Relaxed structures from a DFT study of H at the coincidence interface of Rh(111) with Ti-terminated TiN(111)

They can include metastable forms and reference structures, such as a clean host or a free molecule. Learned potentials proposed many of the starting structures, and made any amorphous part.

A periodic cell (HN39Rh96Ti52), relaxed in r2SCAN with the first 42 atoms held:
188
Lattice="10.7495 0 0 -5.3747 9.3093 0 5.3747 -3.1031 22.6404" pbc="T T T"
N -0.007 6.211 18.443
N 8.236 -2.382 18.465
N 11.131 -1.672 18.489
N 14.062 -0.972 18.465
N 6.213 -0.243 18.474
N 9.096 0.505 18.489
N 11.999 1.18 18.489
N 4.157 1.887 18.52
N 7.029 2.67 18.52
N 9.928 3.368 18.465
N 2.043 4.051 18.474
N 4.915 4.766 18.52
N 7.847 5.515 18.474
Ti 10.742 0.004 19.644
Ti 12.8 -2.107 19.669
Ti 4.987 -1.451 19.657
Ti 7.885 -0.723 19.669
Ti 2.906 0.68 19.663
Ti 5.868 1.402 19.665
Ti 8.7 2.19 19.663
Ti 11.541 2.843 19.669
Ti 3.639 3.527 19.665
Ti 6.594 4.395 19.665
Ti 9.505 5.058 19.657
Ti 1.61 5.716 19.657
Ti 4.495 6.453 19.663
Rh 3.951 -0.752 21.787
Rh 6.628 -0.761 21.791
Rh 9.431 -0.79 21.755
Rh 12.085 -0.733 21.755
Rh 8.003 1.464 21.804
Rh 10.709 1.537 21.755
Rh 2.626 1.647 21.804
Rh 9.418 3.81 21.787
Rh 1.387 3.95 21.791
Rh 8.087 6.134 21.791
Rh -0.007 6.211 21.763
Rh 5.473 6.212 21.804
Rh 2.733 6.264 21.787
Rh 5.28 1.582 21.918
Rh 6.732 3.795 21.918
Rh 4.089 3.946 21.918
Rh -0.025 1.539 1.421
Rh 8.066 1.531 1.407
Rh 2.665 1.556 1.408
Rh 5.391 1.551 1.404
Rh -1.387 3.872 1.443
Rh 1.3 3.855 1.438
Rh 4.018 3.861 1.405
Rh 6.708 3.894 1.404
Rh 2.709 6.172 1.445
Rh 5.385 6.22 1.407
Rh -2.69 6.251 1.434
Rh 1.382 8.51 1.437
Rh 4.051 8.517 1.42
Rh -4.031 8.559 1.42
Rh -1.33 8.571 1.443
Rh -0.002 6.206 1.479
Rh 1.339 0.776 3.61
Rh 4.036 0.784 3.61
Rh 6.721 0.769 3.609
Rh 9.401 0.764 3.611
Rh -0.018 3.09 3.616
Rh 2.685 3.096 3.608
Rh 5.375 3.099 3.603
Rh 8.046 3.094 3.611
Rh -1.356 5.429 3.62
Rh 1.346 5.415 3.623
Rh 4.042 5.416 3.611
Rh 6.718 5.431 3.605
Rh 2.702 7.742 3.618
Rh -2.685 7.769 3.611
Rh 0.009 7.761 3.624
Rh 5.383 7.754 3.609
Rh 2.691 -0.011 5.797
Rh 5.393 -0.001 5.797
Rh 8.077 -0.003 5.802
Rh 10.749 -0.009 5.808
Rh 1.34 2.301 5.795
Rh 4.037 2.31 5.798
Rh 6.723 2.326 5.802
Rh 9.402 2.32 5.803
Rh -0.009 4.638 5.786
Rh 2.688 4.629 5.792
Rh 5.37 4.647 5.797
Rh 8.048 4.657 5.794
Rh -1.345 6.984 5.788
Rh 1.357 6.972 5.79
Rh 4.035 6.972 5.803
Rh 6.71 6.984 5.8
Rh 0.008 6.192 7.934
Rh 4.076 -0.768 7.975
Rh 6.761 -0.781 7.973
Rh 9.416 -0.802 8.009
Rh 12.108 -0.771 8.006
Rh 2.711 1.529 7.989
Rh 10.732 1.538 8.009
Rh 5.4 1.551 7.993
Rh 8.056 1.56 8.006
Rh 1.327 3.826 7.951
Rh 4.036 3.842 7.982
Rh 6.699 3.883 7.99
Rh 9.368 3.89 7.974
Rh 2.695 6.152 7.972
Rh 5.368 6.183 8.001
Rh 8.044 6.229 7.967
Rh 1.29 5.36 10.114
Rh -1.356 5.501 10.137
Rh 0.096 7.71 10.145
Rh 2.666 3.001 10.187
Rh -0.115 3.079 10.248
Rh 4.128 0.739 10.271
Rh 6.795 0.744 10.272
Rh 9.408 0.723 10.301
Rh 1.312 0.773 10.301
Rh 5.382 3.088 10.3
Rh 8.032 3.169 10.263
Rh 4.01 5.362 10.257
Rh 6.713 5.492 10.266
Rh 2.746 7.656 10.261
Rh -2.63 7.83 10.251
Rh 5.412 7.762 10.303
H 2.089 4.13 11.411
Ti 4.864 -1.382 12.393
Ti 7.827 -0.666 12.397
Ti 10.738 0.01 12.414
Ti 2.848 0.736 12.385
Ti 5.747 1.463 12.403
Ti 8.681 2.119 12.388
Ti 0.858 2.875 12.403
Ti 3.752 3.617 12.423
Ti 6.599 4.265 12.401
Ti 9.504 4.935 12.397
Ti 1.706 5.811 12.423
Ti 4.563 6.481 12.394
Ti 7.403 7.136 12.397
N 0.432 4.561 13.547
N -1.675 6.657 13.538
N 9.484 -1.166 13.571
N 12.387 -0.49 13.567
N 4.519 0.259 13.587
N 7.42 0.985 13.595
N 10.349 1.686 13.57
N 2.497 2.397 13.59
N 5.367 3.111 13.618
N 8.258 3.807 13.583
N 3.313 5.28 13.594
N 6.177 5.956 13.592
N 1.197 7.447 13.552
Ti -0.017 6.22 14.749
Ti 11.142 -1.667 14.793
Ti 3.286 -0.956 14.774
Ti 6.185 -0.219 14.776
Ti 9.088 0.5 14.792
Ti 11.993 1.193 14.791
Ti 4.13 1.911 14.787
Ti 7.02 2.643 14.786
Ti 9.923 3.347 14.775
Ti 2.064 4.07 14.782
Ti 4.942 4.781 14.788
Ti 7.839 5.489 14.774
Ti 2.882 6.948 14.779
N 12.801 -2.15 16.025
N 4.948 -1.427 16.015
N 7.841 -0.697 16.027
N 10.741 0.008 16.029
N 2.889 0.714 16.034
N 5.781 1.444 16.047
N 8.68 2.166 16.034
N 11.578 2.87 16.025
N 3.712 3.585 16.046
N 6.602 4.305 16.046
N 9.502 5.019 16.014
N 1.642 5.741 16.016
N 4.528 6.454 16.035
Ti 6.601 -1.898 17.274
Ti 9.491 -1.179 17.268
Ti 12.394 -0.485 17.267
Ti 4.546 0.237 17.287
Ti 7.445 0.972 17.285
Ti 10.341 1.684 17.267
Ti 2.476 2.379 17.285
Ti 5.367 3.109 17.315
Ti 8.264 3.836 17.287
Ti 0.413 4.544 17.275
Ti 3.29 5.255 17.289
Ti 6.181 5.978 17.285
Ti 9.084 6.681 17.274

A periodic cell (HN39Rh96Ti52), relaxed in r2SCAN with the first 42 atoms held:
188
Lattice="10.7495 0 0 -5.3747 9.3093 0 5.3747 -3.1031 22.6404" pbc="T T T"
N -0.007 6.211 18.443
N 8.236 -2.382 18.465
N 11.131 -1.672 18.489
N 14.062 -0.972 18.465
N 6.213 -0.243 18.474
N 9.096 0.505 18.489
N 11.999 1.18 18.489
N 4.157 1.887 18.52
N 7.029 2.67 18.52
N 9.928 3.368 18.465
N 2.043 4.051 18.474
N 4.915 4.766 18.52
N 7.847 5.515 18.474
Ti 10.742 0.004 19.644
Ti 12.8 -2.107 19.669
Ti 4.987 -1.451 19.657
Ti 7.885 -0.723 19.669
Ti 2.906 0.68 19.663
Ti 5.868 1.402 19.665
Ti 8.7 2.19 19.663
Ti 11.541 2.843 19.669
Ti 3.639 3.527 19.665
Ti 6.594 4.395 19.665
Ti 9.505 5.058 19.657
Ti 1.61 5.716 19.657
Ti 4.495 6.453 19.663
Rh 3.951 -0.752 21.787
Rh 6.628 -0.761 21.791
Rh 9.431 -0.79 21.755
Rh 12.085 -0.733 21.755
Rh 8.003 1.464 21.804
Rh 10.709 1.537 21.755
Rh 2.626 1.647 21.804
Rh 9.418 3.81 21.787
Rh 1.387 3.95 21.791
Rh 8.087 6.134 21.791
Rh -0.007 6.211 21.763
Rh 5.473 6.212 21.804
Rh 2.733 6.264 21.787
Rh 5.28 1.582 21.918
Rh 6.732 3.795 21.918
Rh 4.089 3.946 21.918
Rh -0.027 1.548 1.42
Rh 8.064 1.541 1.407
Rh 2.665 1.565 1.406
Rh 5.39 1.56 1.402
Rh -1.389 3.882 1.444
Rh 1.3 3.865 1.435
Rh 4.018 3.871 1.4
Rh 6.706 3.905 1.403
Rh 2.708 6.182 1.443
Rh 5.386 6.23 1.406
Rh -2.691 6.261 1.436
Rh 1.38 8.519 1.437
Rh 4.05 8.527 1.42
Rh -4.032 8.569 1.42
Rh -1.331 8.58 1.442
Rh -0.004 6.215 1.479
Rh 1.34 0.795 3.609
Rh 4.033 0.802 3.609
Rh 6.718 0.785 3.607
Rh 9.4 0.781 3.607
Rh -0.017 3.109 3.615
Rh 2.686 3.114 3.601
Rh 5.371 3.115 3.597
Rh 8.044 3.111 3.611
Rh -1.357 5.446 3.622
Rh 1.344 5.431 3.621
Rh 4.04 5.429 3.605
Rh 6.715 5.446 3.607
Rh -2.687 7.787 3.616
Rh 0.006 7.777 3.623
Rh 2.7 7.757 3.615
Rh 5.382 7.769 3.61
Rh 2.689 0.016 5.802
Rh 5.389 0.021 5.795
Rh 8.074 0.018 5.792
Rh 10.751 0.013 5.8
Rh 1.341 2.329 5.794
Rh 4.034 2.334 5.798
Rh 9.401 2.346 5.795
Rh 6.718 2.35 5.794
Rh -0.01 4.663 5.788
Rh 2.685 4.651 5.791
Rh 5.366 4.667 5.797
Rh 8.046 4.681 5.795
Rh -1.348 7.007 5.789
Rh 1.353 6.993 5.787
Rh 4.032 6.989 5.795
Rh 6.708 7.005 5.8
Rh -0.001 6.226 7.933
Rh 6.759 -0.755 7.968
Rh 9.416 -0.788 7.983
Rh 4.069 -0.737 7.977
Rh 12.106 -0.744 8.01
Rh 2.708 1.565 8
Rh 5.397 1.58 7.987
Rh 8.05 1.594 7.984
Rh 10.739 1.574 7.983
Rh 1.33 3.862 7.963
Rh 4.03 3.867 7.99
Rh 6.697 3.909 7.991
Rh 9.367 3.924 7.976
Rh 2.69 6.176 7.971
Rh 5.363 6.205 8
Rh 8.039 6.255 7.971
Rh 9.428 0.782 10.127
Rh 1.286 5.394 10.131
Rh -1.358 5.543 10.146
Rh 0.086 7.756 10.141
Rh 2.733 7.676 10.248
Rh 1.317 0.816 10.305
Rh 4.113 0.785 10.267
Rh 6.785 0.779 10.261
Rh -0.095 3.131 10.254
Rh 2.635 3.073 10.263
Rh 5.376 3.12 10.294
Rh 8.033 3.207 10.272
Rh 3.987 5.383 10.261
Rh 6.7 5.522 10.27
Rh 5.409 7.79 10.301
Rh -2.636 7.868 10.258
H 9.111 0.479 11.735
Ti 4.862 -1.4 12.395
Ti 7.802 -0.691 12.416
Ti 10.772 -0.01 12.435
Ti 2.853 0.729 12.391
Ti 5.747 1.458 12.402
Ti 8.664 2.147 12.414
Ti 0.861 2.859 12.396
Ti 3.75 3.6 12.401
Ti 6.6 4.262 12.402
Ti 9.51 4.92 12.392
Ti 1.715 5.781 12.395
Ti 4.565 6.474 12.392
Ti 7.41 7.124 12.396
N 0.44 4.548 13.538
N -1.673 6.645 13.544
N 1.194 7.418 13.546
N 9.482 -1.179 13.579
N 12.398 -0.502 13.577
N 4.521 0.248 13.584
N 7.413 0.977 13.604
N 10.351 1.679 13.572
N 2.499 2.39 13.591
N 5.364 3.105 13.615
N 8.255 3.811 13.596
N 3.315 5.264 13.582
N 6.179 5.949 13.594
Ti -0.013 6.206 14.746
Ti 11.143 -1.678 14.793
Ti 3.287 -0.962 14.777
Ti 6.179 -0.23 14.776
Ti 9.087 0.493 14.803
Ti 11.994 1.192 14.794
Ti 4.132 1.906 14.787
Ti 7.017 2.636 14.789
Ti 9.93 3.342 14.777
Ti 2.069 4.062 14.772
Ti 4.942 4.773 14.787
Ti 7.842 5.481 14.775
Ti 2.881 6.932 14.778
N 12.801 -2.155 16.026
N 4.95 -1.433 16.016
N 7.841 -0.704 16.026
N 10.742 0.003 16.03
N 2.891 0.71 16.035
N 5.782 1.438 16.046
N 8.68 2.161 16.035
N 11.58 2.867 16.025
N 3.714 3.58 16.046
N 6.602 4.3 16.046
N 9.503 5.014 16.016
N 1.644 5.734 16.014
N 4.528 6.448 16.035
Ti 6.602 -1.899 17.273
Ti 9.491 -1.182 17.268
Ti 12.394 -0.487 17.266
Ti 4.546 0.235 17.288
Ti 7.444 0.969 17.287
Ti 10.34 1.681 17.269
Ti 2.476 2.378 17.284
Ti 5.367 3.108 17.317
Ti 8.264 3.833 17.286
Ti 0.415 4.542 17.273
Ti 3.291 5.253 17.288
Ti 6.18 5.974 17.285
Ti 9.086 6.679 17.274

A periodic cell (HN39Rh96Ti52), relaxed in r2SCAN with the first 42 atoms held:
188
Lattice="10.7495 0 0 -5.3747 9.3093 0 5.3747 -3.1031 22.6404" pbc="T T T"
N -0.007 6.211 18.443
N 8.236 -2.382 18.465
N 11.131 -1.672 18.489
N 14.062 -0.972 18.465
N 6.213 -0.243 18.474
N 9.096 0.505 18.489
N 11.999 1.18 18.489
N 4.157 1.887 18.52
N 7.029 2.67 18.52
N 9.928 3.368 18.465
N 2.043 4.051 18.474
N 4.915 4.766 18.52
N 7.847 5.515 18.474
Ti 10.742 0.004 19.644
Ti 12.8 -2.107 19.669
Ti 4.987 -1.451 19.657
Ti 7.885 -0.723 19.669
Ti 2.906 0.68 19.663
Ti 5.868 1.402 19.665
Ti 8.7 2.19 19.663
Ti 11.541 2.843 19.669
Ti 3.639 3.527 19.665
Ti 6.594 4.395 19.665
Ti 9.505 5.058 19.657
Ti 1.61 5.716 19.657
Ti 4.495 6.453 19.663
Rh 3.951 -0.752 21.787
Rh 6.628 -0.761 21.791
Rh 9.431 -0.79 21.755
Rh 12.085 -0.733 21.755
Rh 8.003 1.464 21.804
Rh 10.709 1.537 21.755
Rh 2.626 1.647 21.804
Rh 9.418 3.81 21.787
Rh 1.387 3.95 21.791
Rh 8.087 6.134 21.791
Rh -0.007 6.211 21.763
Rh 5.473 6.212 21.804
Rh 2.733 6.264 21.787
Rh 5.28 1.582 21.918
Rh 6.732 3.795 21.918
Rh 4.089 3.946 21.918
Rh -0.034 1.54 1.418
Rh 8.058 1.533 1.403
Rh 2.657 1.557 1.409
Rh 5.383 1.553 1.403
Rh -1.394 3.874 1.441
Rh 1.293 3.857 1.437
Rh 4.01 3.863 1.404
Rh 6.698 3.896 1.402
Rh 2.701 6.173 1.445
Rh 5.378 6.221 1.408
Rh -2.697 6.253 1.436
Rh 1.374 8.511 1.436
Rh 4.043 8.518 1.419
Rh -4.04 8.561 1.421
Rh -1.338 8.573 1.444
Rh -0.009 6.207 1.48
Rh 1.326 0.782 3.61
Rh 4.023 0.789 3.609
Rh 6.71 0.773 3.604
Rh 9.386 0.769 3.603
Rh -0.031 3.094 3.615
Rh 2.671 3.099 3.61
Rh 5.362 3.101 3.603
Rh 8.033 3.094 3.604
Rh -1.368 5.43 3.621
Rh 1.333 5.417 3.624
Rh 4.028 5.418 3.612
Rh 6.704 5.432 3.607
Rh 2.688 7.744 3.616
Rh -2.699 7.774 3.613
Rh -0.004 7.764 3.623
Rh 5.367 7.757 3.61
Rh 2.673 0.001 5.795
Rh 5.377 0.004 5.788
Rh 8.059 0 5.799
Rh 10.728 -0.003 5.8
Rh 1.322 2.31 5.801
Rh 4.018 2.317 5.801
Rh 6.706 2.329 5.8
Rh 9.384 2.324 5.801
Rh -0.024 4.641 5.789
Rh 2.669 4.632 5.797
Rh 5.349 4.649 5.8
Rh 8.03 4.657 5.789
Rh -1.362 6.987 5.783
Rh 1.338 6.973 5.79
Rh 4.014 6.973 5.803
Rh 6.689 6.987 5.792
Rh -0.018 6.194 7.935
Rh 8.016 6.226 7.95
Rh 4.059 -0.757 7.957
Rh 6.737 -0.779 7.97
Rh 9.391 -0.799 8.005
Rh 12.072 -0.762 7.981
Rh 2.687 1.541 8.005
Rh 10.709 1.545 8.004
Rh 5.378 1.556 7.99
Rh 8.035 1.562 8.007
Rh 1.31 3.833 7.971
Rh 4.01 3.847 7.993
Rh 6.676 3.886 7.989
Rh 9.347 3.89 7.972
Rh 2.667 6.153 7.98
Rh 5.338 6.184 8.003
Rh 1.257 5.354 10.146
Rh -1.389 5.497 10.134
Rh 0.073 7.713 10.14
Rh -2.695 7.803 10.099
Rh 6.768 0.743 10.271
Rh 9.383 0.73 10.303
Rh 1.284 0.795 10.299
Rh 4.094 0.763 10.25
Rh 2.621 3.04 10.274
Rh -0.124 3.091 10.251
Rh 5.355 3.094 10.295
Rh 8.009 3.164 10.264
Rh 3.961 5.358 10.268
Rh 6.678 5.489 10.27
Rh 2.718 7.662 10.254
Rh 5.383 7.77 10.305
H 3.233 -0.95 11.614
Ti 4.902 -1.39 12.416
Ti 7.838 -0.666 12.398
Ti 10.747 0.009 12.413
Ti 2.854 0.755 12.413
Ti 5.753 1.464 12.403
Ti 8.689 2.121 12.389
Ti 0.865 2.874 12.395
Ti 3.753 3.609 12.404
Ti 6.609 4.263 12.403
Ti 9.524 4.934 12.392
Ti 1.724 5.797 12.394
Ti 4.572 6.478 12.389
Ti 7.402 7.12 12.423
N 0.449 4.557 13.542
N -1.662 6.654 13.543
N 9.49 -1.168 13.571
N 12.389 -0.49 13.578
N 4.529 0.262 13.595
N 7.427 0.986 13.593
N 10.356 1.686 13.568
N 2.5 2.405 13.6
N 5.37 3.113 13.616
N 8.269 3.809 13.581
N 3.319 5.272 13.588
N 6.181 5.949 13.596
N 1.22 7.435 13.551
Ti -0.004 6.212 14.748
Ti 11.146 -1.667 14.791
Ti 3.294 -0.955 14.791
Ti 6.196 -0.219 14.778
Ti 9.093 0.5 14.793
Ti 11.992 1.195 14.792
Ti 4.139 1.919 14.792
Ti 7.028 2.643 14.787
Ti 9.931 3.346 14.776
Ti 2.072 4.069 14.774
Ti 4.951 4.782 14.786
Ti 7.849 5.487 14.774
Ti 2.887 6.944 14.778
N 12.805 -2.151 16.025
N 4.955 -1.428 16.017
N 7.847 -0.698 16.026
N 10.744 0.007 16.03
N 2.893 0.714 16.036
N 5.786 1.443 16.046
N 8.684 2.165 16.034
N 11.582 2.871 16.026
N 3.717 3.585 16.047
N 6.607 4.304 16.046
N 9.508 5.019 16.014
N 1.647 5.74 16.016
N 4.532 6.453 16.036
Ti 6.603 -1.897 17.273
Ti 9.492 -1.18 17.268
Ti 12.395 -0.485 17.27
Ti 4.549 0.237 17.289
Ti 7.446 0.972 17.285
Ti 10.34 1.684 17.268
Ti 2.477 2.377 17.283
Ti 5.37 3.109 17.317
Ti 8.266 3.835 17.286
Ti 0.416 4.543 17.274
Ti 3.292 5.254 17.288
Ti 6.183 5.977 17.283
Ti 9.088 6.679 17.275

A periodic cell (HN39Rh96Ti52), relaxed in r2SCAN with the first 42 atoms held:
188
Lattice="10.7495 0 0 -5.3747 9.3093 0 5.3747 -3.1031 22.6404" pbc="T T T"
N -0.007 6.211 18.443
N 8.236 -2.382 18.465
N 11.131 -1.672 18.489
N 14.062 -0.972 18.465
N 6.213 -0.243 18.474
N 9.096 0.505 18.489
N 11.999 1.18 18.489
N 4.157 1.887 18.52
N 7.029 2.67 18.52
N 9.928 3.368 18.465
N 2.043 4.051 18.474
N 4.915 4.766 18.52
N 7.847 5.515 18.474
Ti 10.742 0.004 19.644
Ti 12.8 -2.107 19.669
Ti 4.987 -1.451 19.657
Ti 7.885 -0.723 19.669
Ti 2.906 0.68 19.663
Ti 5.868 1.402 19.665
Ti 8.7 2.19 19.663
Ti 11.541 2.843 19.669
Ti 3.639 3.527 19.665
Ti 6.594 4.395 19.665
Ti 9.505 5.058 19.657
Ti 1.61 5.716 19.657
Ti 4.495 6.453 19.663
Rh 3.951 -0.752 21.787
Rh 6.628 -0.761 21.791
Rh 9.431 -0.79 21.755
Rh 12.085 -0.733 21.755
Rh 8.003 1.464 21.804
Rh 10.709 1.537 21.755
Rh 2.626 1.647 21.804
Rh 9.418 3.81 21.787
Rh 1.387 3.95 21.791
Rh 8.087 6.134 21.791
Rh -0.007 6.211 21.763
Rh 5.473 6.212 21.804
Rh 2.733 6.264 21.787
Rh 5.28 1.582 21.918
Rh 6.732 3.795 21.918
Rh 4.089 3.946 21.918
Rh -0.029 1.546 1.42
Rh 8.063 1.538 1.407
Rh 2.662 1.562 1.408
Rh 5.388 1.557 1.404
Rh -1.391 3.879 1.441
Rh 1.298 3.862 1.437
Rh 4.015 3.868 1.405
Rh 6.704 3.902 1.404
Rh 2.706 6.179 1.444
Rh 5.383 6.227 1.408
Rh -2.693 6.258 1.435
Rh 1.379 8.516 1.437
Rh 4.048 8.524 1.421
Rh -4.035 8.566 1.42
Rh -1.333 8.577 1.443
Rh -0.005 6.212 1.478
Rh 1.334 0.789 3.609
Rh 4.03 0.795 3.608
Rh 6.717 0.78 3.607
Rh 9.396 0.776 3.61
Rh -0.023 3.103 3.614
Rh 2.678 3.108 3.607
Rh 5.37 3.11 3.601
Rh 8.043 3.106 3.61
Rh -1.361 5.44 3.621
Rh 1.341 5.427 3.621
Rh 4.037 5.428 3.61
Rh 6.712 5.442 3.607
Rh -2.691 7.782 3.615
Rh 0.004 7.772 3.621
Rh 2.697 7.754 3.617
Rh 5.377 7.766 3.611
Rh 2.684 0.008 5.799
Rh 5.385 0.013 5.793
Rh 8.072 0.012 5.8
Rh 10.743 0.008 5.808
Rh 1.331 2.323 5.798
Rh 4.029 2.328 5.787
Rh 6.718 2.343 5.798
Rh 9.396 2.337 5.803
Rh 2.678 4.645 5.792
Rh -0.016 4.656 5.785
Rh 5.363 4.662 5.797
Rh 8.043 4.674 5.793
Rh -1.353 6.999 5.785
Rh 1.35 6.987 5.788
Rh 4.028 6.986 5.803
Rh 6.702 7 5.8
Rh -0.005 6.215 7.933
Rh 4.064 -0.761 7.968
Rh 6.754 -0.762 7.969
Rh 9.409 -0.784 8.008
Rh 12.096 -0.755 8.009
Rh 2.671 1.541 7.985
Rh 5.412 1.558 7.979
Rh 8.053 1.581 8.007
Rh 10.723 1.561 8.011
Rh 1.309 3.858 7.963
Rh 4.026 3.886 7.976
Rh 6.702 3.908 7.987
Rh 9.361 3.91 7.978
Rh 2.682 6.173 7.975
Rh 5.358 6.201 8.005
Rh 8.033 6.247 7.971
H 3.995 2.303 9.146
Rh 1.278 5.385 10.133
Rh -1.364 5.53 10.145
Rh 0.083 7.743 10.136
Rh 4.124 0.749 10.296
Rh 9.407 0.749 10.303
Rh 1.3 0.798 10.308
Rh 6.801 0.763 10.276
Rh -0.105 3.115 10.255
Rh 2.607 3.075 10.298
Rh 5.392 3.125 10.319
Rh 8.03 3.191 10.268
Rh 3.979 5.385 10.269
Rh 6.697 5.508 10.273
Rh 2.737 7.68 10.252
Rh 5.404 7.783 10.303
Rh -2.643 7.857 10.254
Ti 4.866 -1.391 12.394
Ti 7.827 -0.672 12.396
Ti 10.739 0.002 12.417
Ti 2.845 0.73 12.396
Ti 5.751 1.458 12.409
Ti 8.681 2.114 12.389
Ti 0.859 2.862 12.406
Ti 3.752 3.605 12.411
Ti 6.608 4.263 12.415
Ti 9.512 4.924 12.393
Ti 1.719 5.788 12.393
Ti 4.568 6.474 12.392
Ti 7.409 7.128 12.396
N 0.443 4.551 13.539
N -1.671 6.649 13.539
N 1.202 7.429 13.537
N 9.483 -1.173 13.57
N 12.387 -0.497 13.571
N 4.521 0.252 13.589
N 7.421 0.979 13.597
N 10.35 1.678 13.572
N 2.498 2.391 13.598
N 5.368 3.106 13.622
N 8.263 3.801 13.588
N 3.316 5.267 13.586
N 6.181 5.951 13.596
Ti -0.01 6.21 14.743
Ti 11.144 -1.674 14.792
Ti 3.289 -0.961 14.775
Ti 6.187 -0.229 14.774
Ti 9.088 0.495 14.792
Ti 11.992 1.19 14.795
Ti 4.132 1.907 14.79
Ti 7.023 2.638 14.79
Ti 9.925 3.343 14.776
Ti 2.068 4.065 14.775
Ti 4.945 4.776 14.79
Ti 7.844 5.485 14.775
Ti 2.882 6.939 14.775
N 12.802 -2.153 16.026
N 4.951 -1.431 16.015
N 7.843 -0.702 16.025
N 10.741 0.004 16.031
N 2.891 0.709 16.036
N 5.783 1.439 16.047
N 8.682 2.161 16.036
N 11.579 2.868 16.026
N 3.714 3.581 16.047
N 6.604 4.302 16.047
N 9.505 5.016 16.014
N 1.644 5.737 16.014
N 4.528 6.45 16.035
Ti 6.601 -1.899 17.273
Ti 9.491 -1.182 17.267
Ti 12.395 -0.487 17.268
Ti 4.547 0.235 17.287
Ti 7.445 0.969 17.285
Ti 10.34 1.682 17.268
Ti 2.476 2.378 17.285
Ti 5.368 3.108 17.317
Ti 8.265 3.834 17.287
Ti 0.415 4.542 17.273
Ti 3.29 5.253 17.288
Ti 6.181 5.975 17.285
Ti 9.086 6.679 17.273
